Relaxed crystal structures

KMg2InS4 (I-42m), relaxed in r2SCAN:
{"group": "I-42m", "cell": {"a": 6.53, "c": 9.453}, "sites": [["K", "2a", 0, 0, 0], ["In", "2b", 0, 0, 0.5], ["Mg", "4d", 0, 0.5, 0.25], ["S", "8i", 0.2858, 0.2858, 0.1539]]}

KMg2AlS4 (I-42m), relaxed in r2SCAN:
{"group": "I-42m", "cell": {"a": 6.457, "c": 8.865}, "sites": [["K", "2a", 0, 0, 0], ["Al", "2b", 0, 0, 0.5], ["Mg", "4d", 0, 0.5, 0.25], ["S", "8i", 0.2984, 0.2984, 0.1453]]}

NaMg2AlS4 (I-42m), relaxed in r2SCAN:
{"group": "I-42m", "cell": {"a": 5.979, "c": 10.15}, "sites": [["Na", "2a", 0, 0, 0], ["Al", "2b", 0, 0, 0.5], ["Mg", "4d", 0, 0.5, 0.25], ["S", "8i", 0.2818, 0.2818, 0.1275]]}

SrMgSnS4 (I-4), relaxed in r2SCAN:
{"group": "I-4", "cell": {"a": 6.781, "c": 7.894}, "sites": [["Sr", "2a", 0, 0, 0], ["Sn", "2b", 0, 0, 0.5], ["Mg", "2c", 0, 0.5, 0.25], ["S", "8g", 0.2882, 0.3008, 0.1727]]}

BaMg2MnS4 (I-42m), relaxed in r2SCAN:
{"group": "I-42m", "cell": {"a": 6.657, "c": 8.632}, "sites": [["Ba", "2a", 0, 0, 0], ["Mn", "2b", 0, 0, 0.5], ["Mg", "4d", 0, 0.5, 0.25], ["S", "8i", 0.293, 0.293, 0.1624]]}

Mg2InAlS4 (I-42m), relaxed in r2SCAN:
{"group": "I-42m", "cell": {"a": 6.457, "c": 8.935}, "sites": [["In", "2a", 0, 0, 0], ["Al", "2b", 0, 0, 0.5], ["Mg", "4d", 0, 0.5, 0.25], ["S", "8i", 0.2996, 0.2996, 0.146]]}

CaMgSn3S8 (R3m), relaxed in r2SCAN:
{"group": "R3m", "cell": {"a": 7.5, "c": 19.368}, "sites": [["Mg", "3a", 0, 0, 0], ["Sn", "9b", 0.1596, 0.8404, 0.451], ["Ca", "3a", 0, 0, 0.6086], ["S", "3a", 0, 0, 0.3707], ["S", "3a", 0, 0, 0.8596], ["S", "9b", 0.1553, 0.8447, 0.7072], ["S", "9b", 0.1658, 0.8342, 0.1868]]}

MgSn4S8 (F-43m), relaxed in r2SCAN:
{"group": "F-43m", "cell": {"a": 10.707}, "sites": [["Mg", "4a", 0, 0, 0], ["Sn", "16e", 0.3804, 0.3804, 0.3804], ["S", "16e", 0.1316, 0.1316, 0.1316], ["S", "16e", 0.6235, 0.6235, 0.6235]]}

MgIn2Zr2S8 (Imm2), relaxed in r2SCAN:
{"group": "Imm2", "cell": {"a": 7.529, "b": 7.479, "c": 10.845}, "sites": [["Mg", "2a", 0, 0, 0], ["In", "4c", 0.2432, 0, 0.3848], ["Zr", "4d", 0, 0.2385, 0.6179], ["S", "4c", 0.2652, 0, 0.1335], ["S", "4d", 0, 0.2671, 0.8675], ["S", "4c", 0.2346, 0, 0.6345], ["S", "4d", 0, 0.2448, 0.3871]]}

NaMg2InS4 (I-42m), relaxed in r2SCAN:
{"group": "I-42m", "cell": {"a": 5.943, "c": 11.126}, "sites": [["Na", "2a", 0, 0, 0], ["In", "2b", 0, 0, 0.5], ["Mg", "4d", 0, 0.5, 0.25], ["S", "8i", 0.2662, 0.2662, 0.1343]]}
